Relaxed structures from a DFT study of Mn substituting for Al at the Σ5 (310)[001] symmetric tilt grain boundary in CsCl-type RhAl

They can include metastable forms and reference structures, such as a clean host or a free molecule. Learned potentials proposed many of the starting structures, and made any amorphous part.

A slab (Al77MnRh78, net moment 4.7 μB), relaxed in r2SCAN with the first 24 atoms held:
156
Lattice="8.9356 0 0 0 9.419 0 0 0 38.47" pbc="T T F"
Al 1.491 3.22 15.878
Al 4.47 3.22 15.878
Al 7.448 3.22 15.878
Rh 0.002 1.298 16.538
Rh 2.98 1.298 16.538
Rh 5.959 1.298 16.538
Al 1.491 6.065 16.52
Al 4.47 6.065 16.52
Al 7.448 6.065 16.52
Rh 0.002 4.334 17.822
Rh 2.98 4.334 17.822
Rh 5.959 4.334 17.822
Al 1.491 8.882 17.813
Al 4.47 8.882 17.813
Al 7.448 8.882 17.813
Rh 0.002 1.294 19.109
Rh 2.98 1.294 19.109
Rh 5.959 1.294 19.109
Al 1.491 6.041 19.126
Al 4.47 6.041 19.126
Al 7.448 6.041 19.126
Al 1.491 3.213 19.758
Al 4.47 3.213 19.758
Al 7.448 3.213 19.758
Al 1.492 3.184 6.507
Al 4.47 3.184 6.507
Al 7.449 3.184 6.507
Rh 0.002 1.374 7.342
Rh 2.981 1.374 7.342
Rh 5.959 1.374 7.342
Al 1.491 8.89 8.114
Al 4.469 8.889 8.114
Al 7.448 8.89 8.114
Rh 0.003 4.237 8.2
Rh 2.981 4.237 8.2
Rh 5.96 4.237 8.2
Al 1.491 2.374 9.122
Al 4.47 2.374 9.122
Al 7.448 2.374 9.122
Rh 0.001 7.11 9.134
Rh 2.979 7.11 9.134
Rh 5.958 7.11 9.134
Al 1.491 5.227 9.983
Al 4.47 5.227 9.983
Al 7.448 5.227 9.983
Rh 0.002 0.483 10.089
Rh 2.98 0.483 10.089
Rh 5.958 0.483 10.089
Al 1.491 7.981 10.947
Al 4.469 7.981 10.946
Al 7.448 7.981 10.946
Rh 0.002 3.311 11.011
Rh 2.981 3.311 11.011
Rh 5.959 3.311 11.01
Al 1.491 1.413 11.94
Al 4.469 1.413 11.94
Al 7.448 1.412 11.94
Rh 0.002 6.096 11.978
Rh 2.98 6.096 11.978
Rh 5.959 6.096 11.978
Al 1.491 4.203 12.873
Al 4.47 4.203 12.873
Al 7.448 4.203 12.873
Rh 0.001 8.922 12.862
Rh 2.98 8.922 12.862
Rh 5.958 8.922 12.862
Rh 0.001 2.344 13.82
Rh 2.98 2.344 13.82
Rh 5.958 2.344 13.82
Al 1.491 7.048 13.834
Al 4.469 7.048 13.834
Al 7.448 7.048 13.834
Al 1.491 0.436 14.751
Al 4.469 0.436 14.751
Al 7.448 0.436 14.751
Rh 0.002 5.09 14.783
Rh 2.98 5.09 14.783
Rh 5.959 5.09 14.783
Rh 0.002 7.951 15.736
Rh 2.981 7.951 15.736
Rh 5.959 7.951 15.736
Rh 0.001 7.934 19.903
Rh 2.979 7.934 19.902
Rh 5.958 7.934 19.903
Al 1.491 0.421 20.874
Al 4.47 0.421 20.874
Al 7.448 0.421 20.874
Rh 0.001 5.079 20.886
Rh 2.98 5.079 20.886
Rh 5.958 5.079 20.887
Rh 0.002 2.323 21.836
Rh 2.98 2.323 21.836
Rh 5.958 2.324 21.837
Al 1.491 7.028 21.796
Al 4.47 7.027 21.796
Al 7.447 7.027 21.796
Al 1.491 4.175 22.773
Al 4.469 4.176 22.774
Al 7.449 4.176 22.774
Rh 0.002 8.909 22.778
Rh 2.981 8.909 22.778
Rh 5.959 8.909 22.779
Al 1.491 1.391 23.691
Al 4.469 1.392 23.689
Al 7.449 1.392 23.689
Rh 0.003 6.085 23.698
Rh 2.98 6.085 23.698
Rh 5.959 6.085 23.7
Al 1.491 7.978 24.648
Al 4.468 7.978 24.648
Al 7.45 7.978 24.648
Rh 0.004 3.263 24.661
Rh 2.979 3.263 24.661
Rh 5.959 3.265 24.66
Rh 0.002 0.46 25.586
Rh 2.98 0.46 25.586
Rh 5.959 0.461 25.587
Al 1.491 5.15 25.608
Al 4.463 5.149 25.607
Al 7.455 5.149 25.607
Rh 0.004 7.05 26.517
Rh 2.978 7.051 26.517
Rh 5.959 7.05 26.513
Al 1.491 2.338 26.594
Al 4.469 2.336 26.571
Al 7.449 2.336 26.571
Rh 0.001 4.207 27.462
Rh 2.982 4.208 27.462
Rh 5.959 4.205 27.455
Al 1.491 8.967 27.473
Al 4.473 8.968 27.471
Al 7.445 8.968 27.471
Al 1.491 6.084 28.423
Al 4.474 6.109 28.407
Al 7.443 6.109 28.407
Rh 3.005 1.42 28.477
Rh 8.914 1.42 28.477
Rh 5.96 1.452 28.501
Rh 0.001 8.022 29.268
Rh 2.982 8.022 29.268
Rh 5.959 8.026 29.271
Al 4.455 3.335 29.473
Al 7.463 3.335 29.474
Mn 1.491 3.259 29.643
Rh 5.958 5.228 30.195
Rh 3.011 5.272 30.212
Rh 8.906 5.272 30.212
Al 1.491 0.42 30.315
Al 4.465 0.426 30.326
Al 7.453 0.426 30.326
Al 1.491 6.99 31.204
Al 4.485 6.986 31.223
Al 7.432 6.986 31.223
Rh 0.002 8.788 31.971
Rh 2.981 8.789 31.971
Rh 5.959 8.805 31.975

A slab (Al77MnRh78, net moment 4.7 μB), relaxed in r2SCAN with the first 24 atoms held:
156
Lattice="8.9356 0 0 0 9.419 0 0 0 38.47" pbc="T T F"
Al 1.491 3.22 15.878
Al 4.47 3.22 15.878
Al 7.448 3.22 15.878
Rh 0.002 1.298 16.538
Rh 2.98 1.298 16.538
Rh 5.959 1.298 16.538
Al 1.491 6.065 16.52
Al 4.47 6.065 16.52
Al 7.448 6.065 16.52
Rh 0.002 4.334 17.822
Rh 2.98 4.334 17.822
Rh 5.959 4.334 17.822
Al 1.491 8.882 17.813
Al 4.47 8.882 17.813
Al 7.448 8.882 17.813
Rh 0.002 1.294 19.109
Rh 2.98 1.294 19.109
Rh 5.959 1.294 19.109
Al 1.491 6.041 19.126
Al 4.47 6.041 19.126
Al 7.448 6.041 19.126
Al 1.491 3.213 19.758
Al 4.47 3.213 19.758
Al 7.448 3.213 19.758
Mn 1.492 3.259 6.304
Al 4.452 3.189 6.504
Al 7.466 3.189 6.504
Rh 5.959 1.38 7.343
Rh 2.99 1.366 7.352
Rh 8.928 1.365 7.353
Al 1.491 8.903 8.14
Al 4.47 8.9 8.122
Al 7.448 8.9 8.122
Rh 2.992 4.241 8.216
Rh 5.959 4.241 8.198
Rh 8.927 4.241 8.216
Al 1.491 2.39 9.077
Al 4.47 2.375 9.12
Al 7.448 2.375 9.12
Rh 0 7.109 9.133
Rh 2.982 7.109 9.133
Rh 5.958 7.111 9.132
Al 1.491 5.223 9.984
Al 4.469 5.224 9.981
Al 7.449 5.224 9.981
Rh 0.004 0.485 10.097
Rh 2.978 0.485 10.097
Rh 5.959 0.483 10.092
Al 1.491 7.982 10.947
Al 4.469 7.983 10.946
Al 7.448 7.983 10.946
Rh 0.005 3.307 11.012
Rh 2.978 3.307 11.012
Rh 5.96 3.31 11.01
Al 1.491 1.415 11.94
Al 4.469 1.414 11.941
Al 7.448 1.414 11.941
Rh 0.002 6.097 11.977
Rh 2.98 6.097 11.977
Rh 5.959 6.097 11.974
Al 1.491 4.203 12.872
Al 4.468 4.203 12.87
Al 7.45 4.203 12.87
Rh 0.001 8.922 12.864
Rh 2.98 8.922 12.864
Rh 5.958 8.922 12.864
Rh 0.001 2.344 13.822
Rh 2.98 2.344 13.822
Rh 5.959 2.344 13.821
Al 1.491 7.048 13.834
Al 4.47 7.047 13.833
Al 7.447 7.047 13.833
Al 1.491 0.437 14.751
Al 4.469 0.436 14.752
Al 7.448 0.436 14.751
Rh 0.002 5.091 14.782
Rh 2.98 5.091 14.782
Rh 5.959 5.09 14.781
Rh 0.002 7.951 15.736
Rh 2.981 7.951 15.737
Rh 5.959 7.951 15.738
Rh 0.001 7.935 19.903
Rh 2.979 7.935 19.903
Rh 5.958 7.935 19.902
Al 1.491 0.422 20.874
Al 4.469 0.422 20.874
Al 7.448 0.422 20.874
Rh 0.001 5.08 20.887
Rh 2.98 5.079 20.887
Rh 5.959 5.079 20.887
Rh 0.001 2.323 21.838
Rh 2.98 2.323 21.838
Rh 5.958 2.323 21.838
Al 1.491 7.029 21.795
Al 4.469 7.029 21.795
Al 7.448 7.029 21.795
Al 1.491 4.175 22.772
Al 4.47 4.175 22.772
Al 7.448 4.175 22.773
Rh 0.002 8.91 22.782
Rh 2.981 8.91 22.782
Rh 5.959 8.91 22.781
Al 1.491 1.391 23.691
Al 4.47 1.391 23.691
Al 7.448 1.391 23.691
Rh 0.002 6.086 23.699
Rh 2.981 6.086 23.698
Rh 5.959 6.086 23.698
Al 1.491 7.978 24.65
Al 4.47 7.978 24.65
Al 7.448 7.978 24.65
Rh 0.002 3.262 24.663
Rh 2.981 3.262 24.663
Rh 5.959 3.262 24.662
Rh 0.002 0.46 25.596
Rh 2.98 0.46 25.596
Rh 5.959 0.46 25.596
Al 1.491 5.153 25.599
Al 4.47 5.153 25.599
Al 7.448 5.153 25.599
Rh 0.002 7.05 26.519
Rh 2.98 7.05 26.519
Rh 5.959 7.05 26.519
Al 1.491 2.331 26.577
Al 4.47 2.331 26.577
Al 7.448 2.331 26.577
Rh 0.002 4.205 27.452
Rh 2.981 4.205 27.452
Rh 5.959 4.205 27.452
Al 1.491 8.97 27.482
Al 4.47 8.97 27.482
Al 7.448 8.97 27.482
Al 1.491 6.105 28.412
Al 4.469 6.105 28.412
Al 7.448 6.105 28.412
Rh 0.003 1.45 28.513
Rh 2.981 1.45 28.513
Rh 5.96 1.45 28.513
Rh 0.002 8.02 29.275
Rh 2.981 8.02 29.275
Rh 5.959 8.02 29.275
Al 1.491 3.329 29.485
Al 4.47 3.329 29.485
Al 7.448 3.329 29.485
Rh 0.001 5.223 30.194
Rh 2.98 5.223 30.194
Rh 5.958 5.223 30.194
Al 1.491 0.413 30.345
Al 4.47 0.413 30.345
Al 7.449 0.413 30.345
Al 1.491 6.963 31.218
Al 4.47 6.963 31.218
Al 7.448 6.963 31.218
Rh 0.002 8.768 31.982
Rh 2.981 8.768 31.982
Rh 5.959 8.768 31.982

A slab (Al77MnRh78, net moment 4.9 μB), relaxed in r2SCAN with the first 24 atoms held:
156
Lattice="8.9356 0 0 0 9.419 0 0 0 38.47" pbc="T T F"
Al 1.491 3.22 15.878
Al 4.47 3.22 15.878
Al 7.448 3.22 15.878
Rh 0.002 1.298 16.538
Rh 2.98 1.298 16.538
Rh 5.959 1.298 16.538
Al 1.491 6.065 16.52
Al 4.47 6.065 16.52
Al 7.448 6.065 16.52
Rh 0.002 4.334 17.822
Rh 2.98 4.334 17.822
Rh 5.959 4.334 17.822
Al 1.491 8.882 17.813
Al 4.47 8.882 17.813
Al 7.448 8.882 17.813
Rh 0.002 1.294 19.109
Rh 2.98 1.294 19.109
Rh 5.959 1.294 19.109
Al 1.491 6.041 19.126
Al 4.47 6.041 19.126
Al 7.448 6.041 19.126
Al 1.491 3.213 19.758
Al 4.47 3.213 19.758
Al 7.448 3.213 19.758
Al 1.492 3.184 6.507
Al 4.47 3.184 6.507
Al 7.449 3.184 6.507
Rh 0.002 1.375 7.342
Rh 2.981 1.374 7.342
Rh 5.959 1.374 7.342
Al 1.491 8.889 8.114
Al 4.469 8.889 8.114
Al 7.448 8.889 8.114
Rh 0.003 4.237 8.2
Rh 2.981 4.237 8.2
Rh 5.96 4.237 8.2
Al 1.491 2.373 9.122
Al 4.47 2.373 9.122
Al 7.448 2.373 9.122
Rh 0.001 7.11 9.134
Rh 2.979 7.11 9.134
Rh 5.958 7.11 9.134
Al 1.491 5.227 9.982
Al 4.47 5.227 9.982
Al 7.448 5.227 9.982
Rh 0.002 0.483 10.089
Rh 2.98 0.483 10.089
Rh 5.958 0.483 10.089
Al 1.491 7.981 10.946
Al 4.469 7.981 10.946
Al 7.448 7.981 10.946
Rh 0.002 3.31 11.01
Rh 2.981 3.31 11.01
Rh 5.959 3.31 11.01
Al 1.491 1.412 11.94
Al 4.469 1.412 11.94
Al 7.448 1.412 11.94
Rh 0.002 6.096 11.978
Rh 2.98 6.096 11.978
Rh 5.959 6.096 11.978
Al 1.491 4.203 12.873
Al 4.469 4.203 12.873
Al 7.448 4.203 12.873
Rh 0.001 8.922 12.862
Rh 2.98 8.922 12.862
Rh 5.958 8.922 12.862
Rh 0.001 2.344 13.82
Rh 2.98 2.344 13.82
Rh 5.958 2.344 13.82
Al 1.491 7.047 13.834
Al 4.469 7.047 13.834
Al 7.448 7.047 13.834
Al 1.491 0.436 14.751
Al 4.469 0.436 14.751
Al 7.448 0.436 14.751
Rh 0.002 5.09 14.783
Rh 2.98 5.09 14.783
Rh 5.959 5.09 14.783
Rh 0.002 7.951 15.736
Rh 2.981 7.951 15.736
Rh 5.959 7.951 15.736
Rh 0.001 7.935 19.902
Rh 2.98 7.935 19.902
Rh 5.958 7.935 19.903
Al 1.491 0.421 20.874
Al 4.47 0.421 20.874
Al 7.448 0.422 20.875
Rh 0.001 5.079 20.886
Rh 2.98 5.079 20.886
Rh 5.959 5.079 20.886
Rh 0.001 2.322 21.837
Rh 2.98 2.322 21.837
Rh 5.958 2.323 21.838
Al 1.491 7.029 21.795
Al 4.47 7.029 21.795
Al 7.448 7.029 21.795
Al 1.491 4.175 22.772
Al 4.47 4.175 22.772
Al 7.448 4.175 22.772
Rh 0.002 8.909 22.779
Rh 2.981 8.909 22.779
Rh 5.959 8.909 22.781
Al 1.491 1.39 23.692
Al 4.469 1.39 23.693
Al 7.449 1.39 23.693
Rh 0.003 6.087 23.697
Rh 2.981 6.087 23.697
Rh 5.959 6.086 23.697
Rh 0.002 3.263 24.659
Rh 2.981 3.263 24.659
Rh 5.959 3.262 24.661
Al 1.491 7.98 24.652
Al 4.469 7.978 24.651
Al 7.449 7.978 24.651
Rh 0.002 0.457 25.591
Rh 2.98 0.456 25.591
Rh 5.959 0.457 25.596
Al 1.491 5.156 25.597
Al 4.47 5.155 25.598
Al 7.449 5.155 25.597
Rh 5.959 7.049 26.521
Rh 0.004 7.053 26.52
Rh 2.979 7.053 26.52
Al 1.491 2.329 26.572
Al 4.474 2.329 26.574
Al 7.445 2.329 26.574
Rh 0.002 4.21 27.443
Rh 2.981 4.21 27.444
Rh 5.959 4.205 27.448
Al 1.492 8.979 27.511
Al 4.466 8.963 27.487
Al 7.453 8.963 27.487
Al 1.491 6.106 28.414
Al 4.462 6.11 28.413
Al 7.457 6.11 28.413
Rh 5.96 1.439 28.516
Rh 3.003 1.451 28.476
Rh 8.917 1.451 28.476
Rh 0.006 8.015 29.295
Rh 2.978 8.015 29.295
Rh 5.96 8.015 29.281
Al 1.491 3.308 29.455
Al 4.464 3.312 29.471
Al 7.454 3.312 29.471
Rh 0.004 5.203 30.19
Rh 2.978 5.203 30.19
Rh 5.959 5.197 30.18
Al 4.442 0.399 30.346
Al 7.477 0.399 30.346
Mn 1.492 0.533 30.48
Al 4.49 6.921 31.212
Al 7.428 6.922 31.211
Al 1.491 6.964 31.208
Rh 3.044 8.671 32.039
Rh 8.875 8.672 32.04
Rh 5.96 8.762 31.977

A slab (Al77MnRh78, net moment 4.4 μB), relaxed in r2SCAN with the first 24 atoms held:
156
Lattice="8.9356 0 0 0 9.419 0 0 0 38.47" pbc="T T F"
Al 1.491 3.22 15.878
Al 4.47 3.22 15.878
Al 7.448 3.22 15.878
Rh 0.002 1.298 16.538
Rh 2.98 1.298 16.538
Rh 5.959 1.298 16.538
Al 1.491 6.065 16.52
Al 4.47 6.065 16.52
Al 7.448 6.065 16.52
Rh 0.002 4.334 17.822
Rh 2.98 4.334 17.822
Rh 5.959 4.334 17.822
Al 1.491 8.882 17.813
Al 4.47 8.882 17.813
Al 7.448 8.882 17.813
Rh 0.002 1.294 19.109
Rh 2.98 1.294 19.109
Rh 5.959 1.294 19.109
Al 1.491 6.041 19.126
Al 4.47 6.041 19.126
Al 7.448 6.041 19.126
Al 1.491 3.213 19.758
Al 4.47 3.213 19.758
Al 7.448 3.213 19.758
Al 1.492 3.239 6.521
Al 4.485 3.222 6.509
Al 7.434 3.222 6.508
Rh 3.002 1.44 7.323
Rh 5.959 1.387 7.341
Rh 8.916 1.441 7.323
Mn 1.491 8.83 7.981
Al 4.446 8.905 8.12
Al 7.472 8.905 8.12
Rh 2.987 4.264 8.214
Rh 5.96 4.252 8.21
Rh 8.932 4.264 8.214
Al 1.491 2.372 9.114
Al 4.472 2.383 9.124
Al 7.446 2.383 9.124
Rh 5.959 7.116 9.126
Rh 3.004 7.075 9.164
Rh 8.913 7.074 9.163
Al 1.491 5.221 10.004
Al 4.481 5.226 10.005
Al 7.437 5.225 10.005
Rh 0.002 0.485 10.073
Rh 2.98 0.485 10.073
Rh 5.959 0.486 10.082
Al 1.491 7.992 10.926
Al 4.473 7.989 10.947
Al 7.445 7.989 10.947
Rh 0.003 3.311 11.014
Rh 2.98 3.311 11.014
Rh 5.96 3.31 11.017
Al 1.491 1.408 11.93
Al 4.464 1.407 11.931
Al 7.454 1.407 11.931
Rh 0.002 6.098 11.988
Rh 2.981 6.098 11.988
Rh 5.959 6.101 11.982
Al 1.491 4.203 12.877
Al 4.468 4.204 12.877
Al 7.45 4.204 12.876
Rh 0.003 8.922 12.861
Rh 2.979 8.922 12.861
Rh 5.959 8.925 12.864
Rh 0.002 2.343 13.819
Rh 2.98 2.343 13.819
Rh 5.959 2.342 13.818
Al 1.491 7.05 13.836
Al 4.469 7.051 13.837
Al 7.449 7.051 13.837
Al 1.491 0.438 14.75
Al 7.449 0.438 14.75
Al 4.468 0.438 14.75
Rh 0.002 5.09 14.785
Rh 2.98 5.09 14.785
Rh 5.959 5.09 14.784
Rh 0.002 7.952 15.738
Rh 2.981 7.952 15.738
Rh 5.959 7.952 15.738
Rh 0.001 7.935 19.903
Rh 2.98 7.935 19.903
Rh 5.958 7.935 19.903
Al 1.491 0.422 20.874
Al 4.469 0.422 20.874
Al 7.448 0.422 20.874
Rh 0.002 5.079 20.887
Rh 2.98 5.079 20.887
Rh 5.959 5.079 20.887
Rh 0.002 2.323 21.838
Rh 2.98 2.323 21.838
Rh 5.959 2.323 21.838
Al 1.491 7.028 21.795
Al 4.47 7.028 21.795
Al 7.448 7.028 21.795
Al 1.491 4.175 22.772
Al 4.47 4.175 22.772
Al 7.448 4.175 22.772
Rh 0.002 8.91 22.781
Rh 2.981 8.91 22.781
Rh 5.959 8.91 22.781
Al 1.491 1.391 23.691
Al 4.47 1.391 23.691
Al 7.448 1.391 23.691
Rh 0.002 6.086 23.698
Rh 2.981 6.085 23.698
Rh 5.959 6.085 23.698
Al 1.492 7.978 24.65
Al 4.47 7.978 24.65
Al 7.449 7.978 24.65
Rh 0.003 3.262 24.662
Rh 2.981 3.262 24.662
Rh 5.96 3.262 24.663
Rh 0.002 0.46 25.596
Rh 2.981 0.46 25.596
Rh 5.959 0.46 25.596
Al 1.492 5.153 25.599
Al 4.47 5.153 25.599
Al 7.449 5.153 25.599
Rh 0.002 7.05 26.519
Rh 2.981 7.05 26.519
Rh 5.959 7.05 26.519
Al 1.492 2.331 26.577
Al 4.47 2.331 26.577
Al 7.449 2.331 26.577
Rh 0.002 4.205 27.452
Rh 2.981 4.205 27.452
Rh 5.959 4.205 27.452
Al 1.492 8.97 27.482
Al 4.47 8.97 27.482
Al 7.449 8.97 27.482
Al 1.491 6.105 28.412
Al 4.47 6.105 28.412
Al 7.448 6.105 28.412
Rh 0.003 1.45 28.513
Rh 2.982 1.45 28.513
Rh 5.96 1.45 28.513
Rh 0.003 8.02 29.275
Rh 2.981 8.02 29.275
Rh 5.96 8.02 29.275
Al 1.492 3.33 29.485
Al 4.47 3.33 29.485
Al 7.449 3.33 29.485
Rh 0.002 5.223 30.194
Rh 2.98 5.223 30.194
Rh 5.959 5.223 30.194
Al 1.492 0.413 30.345
Al 4.471 0.413 30.345
Al 7.449 0.413 30.345
Al 1.492 6.963 31.218
Al 4.47 6.963 31.218
Al 7.449 6.963 31.218
Rh 0.003 8.768 31.983
Rh 2.981 8.768 31.983
Rh 5.96 8.768 31.983

A slab (Al77MnRh78, net moment 4.8 μB), relaxed in r2SCAN with the first 24 atoms held:
156
Lattice="8.9356 0 0 0 9.419 0 0 0 38.47" pbc="T T F"
Al 1.491 3.22 15.878
Al 4.47 3.22 15.878
Al 7.448 3.22 15.878
Rh 0.002 1.298 16.538
Rh 2.98 1.298 16.538
Rh 5.959 1.298 16.538
Al 1.491 6.065 16.52
Al 4.47 6.065 16.52
Al 7.448 6.065 16.52
Rh 0.002 4.334 17.822
Rh 2.98 4.334 17.822
Rh 5.959 4.334 17.822
Al 1.491 8.882 17.813
Al 4.47 8.882 17.813
Al 7.448 8.882 17.813
Rh 0.002 1.294 19.109
Rh 2.98 1.294 19.109
Rh 5.959 1.294 19.109
Al 1.491 6.041 19.126
Al 4.47 6.041 19.126
Al 7.448 6.041 19.126
Al 1.491 3.213 19.758
Al 4.47 3.213 19.758
Al 7.448 3.213 19.758
Al 1.492 3.184 6.507
Al 4.47 3.184 6.507
Al 7.449 3.184 6.507
Rh 0.002 1.374 7.342
Rh 2.981 1.374 7.342
Rh 5.959 1.374 7.342
Al 1.491 8.89 8.114
Al 4.469 8.89 8.114
Al 7.448 8.89 8.114
Rh 0.003 4.237 8.2
Rh 2.981 4.237 8.2
Rh 5.96 4.237 8.2
Al 1.491 2.374 9.122
Al 4.47 2.374 9.122
Al 7.448 2.374 9.122
Rh 0.001 7.11 9.134
Rh 2.979 7.11 9.134
Rh 5.958 7.11 9.134
Al 1.491 5.227 9.982
Al 4.47 5.227 9.982
Al 7.448 5.227 9.982
Rh 0.002 0.483 10.089
Rh 2.98 0.483 10.089
Rh 5.959 0.483 10.089
Al 1.491 7.981 10.946
Al 4.469 7.981 10.946
Al 7.448 7.981 10.946
Rh 0.002 3.311 11.01
Rh 2.981 3.311 11.01
Rh 5.959 3.311 11.01
Al 1.491 1.413 11.94
Al 4.469 1.412 11.94
Al 7.448 1.412 11.94
Rh 0.002 6.096 11.978
Rh 2.98 6.096 11.978
Rh 5.959 6.096 11.978
Al 1.491 4.203 12.873
Al 4.47 4.203 12.873
Al 7.448 4.203 12.873
Rh 0.001 8.922 12.862
Rh 2.98 8.922 12.862
Rh 5.958 8.922 12.862
Rh 0.001 2.344 13.82
Rh 2.98 2.344 13.82
Rh 5.958 2.344 13.82
Al 1.491 7.048 13.834
Al 4.469 7.048 13.834
Al 7.448 7.048 13.834
Al 1.491 0.436 14.751
Al 4.469 0.436 14.751
Al 7.448 0.436 14.751
Rh 0.002 5.09 14.783
Rh 2.98 5.09 14.783
Rh 5.959 5.09 14.782
Rh 0.002 7.951 15.736
Rh 2.981 7.951 15.736
Rh 5.959 7.951 15.736
Rh 0.001 7.935 19.902
Rh 2.98 7.935 19.903
Rh 5.958 7.935 19.904
Al 1.491 0.422 20.875
Al 4.47 0.422 20.875
Al 7.448 0.422 20.875
Rh 0.001 5.08 20.886
Rh 2.98 5.08 20.886
Rh 5.959 5.08 20.886
Rh 0.001 2.324 21.837
Rh 2.98 2.323 21.837
Rh 5.958 2.324 21.838
Al 1.491 7.03 21.795
Al 4.469 7.03 21.795
Al 7.448 7.03 21.796
Al 1.491 4.177 22.771
Al 4.47 4.177 22.771
Al 7.448 4.177 22.771
Rh 0.002 8.911 22.782
Rh 2.981 8.911 22.782
Rh 5.959 8.911 22.783
Al 1.491 1.391 23.691
Al 4.47 1.391 23.693
Al 7.448 1.391 23.693
Rh 0.002 6.088 23.698
Rh 2.981 6.088 23.698
Rh 5.959 6.088 23.698
Rh 0.002 3.264 24.658
Rh 2.981 3.264 24.657
Rh 5.959 3.265 24.662
Al 1.491 7.979 24.653
Al 4.468 7.979 24.653
Al 7.45 7.979 24.653
Rh 0.002 0.46 25.597
Rh 2.98 0.46 25.597
Rh 5.959 0.461 25.599
Al 1.491 5.156 25.599
Al 4.469 5.157 25.598
Al 7.449 5.157 25.597
Rh 0.004 7.051 26.524
Rh 2.979 7.051 26.524
Rh 5.959 7.053 26.519
Al 1.491 2.333 26.571
Al 4.467 2.335 26.571
Al 7.451 2.335 26.571
Rh 0.002 4.207 27.442
Rh 2.981 4.207 27.441
Rh 5.959 4.212 27.451
Al 1.491 8.968 27.492
Al 4.464 8.964 27.49
Al 7.455 8.964 27.489
Al 1.491 6.114 28.436
Al 4.469 6.11 28.415
Al 7.449 6.11 28.415
Rh 0.002 1.454 28.506
Rh 2.982 1.454 28.506
Rh 5.96 1.453 28.497
Rh 0.005 8.025 29.296
Rh 2.978 8.025 29.296
Rh 5.959 8.019 29.282
Al 1.491 3.328 29.46
Al 4.482 3.335 29.476
Al 7.436 3.334 29.475
Rh 2.997 5.194 30.173
Rh 5.959 5.237 30.202
Rh 8.92 5.194 30.174
Al 1.492 0.414 30.35
Al 4.491 0.43 30.323
Al 7.428 0.43 30.323
Al 4.432 6.97 31.225
Al 7.486 6.971 31.225
Mn 1.491 6.95 31.368
Rh 5.959 8.759 31.981
Rh 3.038 8.878 31.99
Rh 8.881 8.879 31.99
